Relaxed structures from a DFT study of a free-standing (001) film of 2 cation layers cut from antipolar orthorhombic (Pbca) HfO2; indexed on a 10.0 × 5.2 × 5.0 Å cell, bare

They can include metastable forms, forms that only their symmetry keeps from distorting, and reference structures, such as a clean host or a free molecule. Many lattices were held, and may come from another functional. Learned potentials proposed many of the starting structures, and made any amorphous part.

A film (8 Hf and 16 O atoms), relaxed in r2SCAN+rVV10:
24
Lattice="5.2154 0 0 0 9.9764 0 0 0 18.6" pbc="T T F"
O 4.194 0.187 7.043
O 1.205 2.559 6.994
O 3.707 4.523 6.981
O 2.973 7.144 7.311
Hf 4.424 6.029 8.027
Hf 0.14 1.314 8.086
Hf 2.347 3.672 8.072
Hf 3.295 8.842 8.226
O 5.095 7.867 8.634
O 1.685 0.118 8.787
O 3.844 2.528 8.901
O 0.994 5.127 8.891
O 1.236 2.528 9.699
O 3.601 5.127 9.709
O 4.292 0.118 9.813
O 2.488 7.867 9.966
Hf 0.688 8.843 10.375
Hf 2.748 1.315 10.514
Hf 4.955 3.672 10.528
Hf 1.816 6.029 10.573
O 0.365 7.144 11.289
O 1.586 0.187 11.557
O 3.813 2.559 11.606
O 1.099 4.523 11.619

A film (8 Hf and 16 O atoms), relaxed in r2SCAN+rVV10:
24
Lattice="5.2154 0 0 0 9.9764 0 0 0 18.8" pbc="T T F"
O 4.109 5.026 7.024
O 1.498 9.928 7.026
O 1.752 6.877 7.716
O 4.359 8.077 7.728
Hf 5.112 6.333 8.173
Hf 2.501 8.619 8.174
Hf 0.523 1.05 8.305
Hf 3.13 3.931 8.302
O 2.147 2.154 8.647
O 4.753 2.826 8.648
O 3.93 0.245 9.145
O 1.323 4.734 9.147
O 3.901 5.232 9.653
O 1.293 9.722 9.654
O 0.471 7.14 10.15
O 3.075 7.812 10.153
Hf 2.094 6.034 10.499
Hf 4.7 8.916 10.493
Hf 2.722 1.346 10.625
Hf 0.112 3.632 10.625
O 0.864 1.889 11.074
O 3.471 3.09 11.079
O 3.726 0.038 11.772
O 1.114 4.939 11.776

A film (8 Hf and 16 O atoms), relaxed in r2SCAN+rVV10 with its symmetry held:
24
Lattice="5.2154 0 0 0 9.9764 0 0 0 18.5" pbc="T T F"
O 4.275 2.204 7.006
O 1.668 4.699 7.006
O 4.276 7.193 7.006
O 1.668 9.687 7.006
Hf 0.378 0.914 7.874
Hf 2.986 3.408 7.874
Hf 0.378 5.902 7.874
Hf 2.986 8.396 7.874
O 1.492 2.35 8.698
O 4.1 4.844 8.698
O 1.492 7.338 8.698
O 4.1 9.832 8.698
O 1.115 0.144 9.802
O 3.723 2.638 9.802
O 1.115 5.133 9.802
O 3.723 7.626 9.802
Hf 2.229 1.58 10.626
Hf 4.837 4.074 10.626
Hf 2.23 6.568 10.626
Hf 4.837 9.062 10.626
O 3.547 0.29 11.494
O 0.94 2.784 11.494
O 3.548 5.278 11.494
O 0.94 7.772 11.494

A film (8 Hf and 16 O atoms), relaxed in r2SCAN+rVV10:
24
Lattice="5.2154 0 0 0 9.9764 0 0 0 18.8" pbc="T T F"
O 1.703 2.943 7.003
O 4.049 5.218 7.091
O 1.2 7.428 7.293
O 2.351 0.315 7.397
Hf 0.823 1.483 7.982
Hf 2.969 3.949 8.066
Hf 5.206 6.278 8.268
Hf 2.16 8.682 8.46
O 4.438 2.658 8.655
O 1.429 4.978 9.009
O 3.796 7.537 9.006
O 0.451 9.72 9.051
O 1.567 2.267 9.764
O 3.963 4.966 9.851
O 1.118 7.39 10.06
O 3.194 9.762 10.22
Hf 0.008 3.547 10.509
Hf 4.875 8.688 10.733
Hf 2.464 6.039 10.754
Hf 2.375 1.169 11.211
O 3.953 2.427 11.553
O 1.31 4.631 11.605
O 3.709 7.293 11.672
O 0.817 0.028 11.797
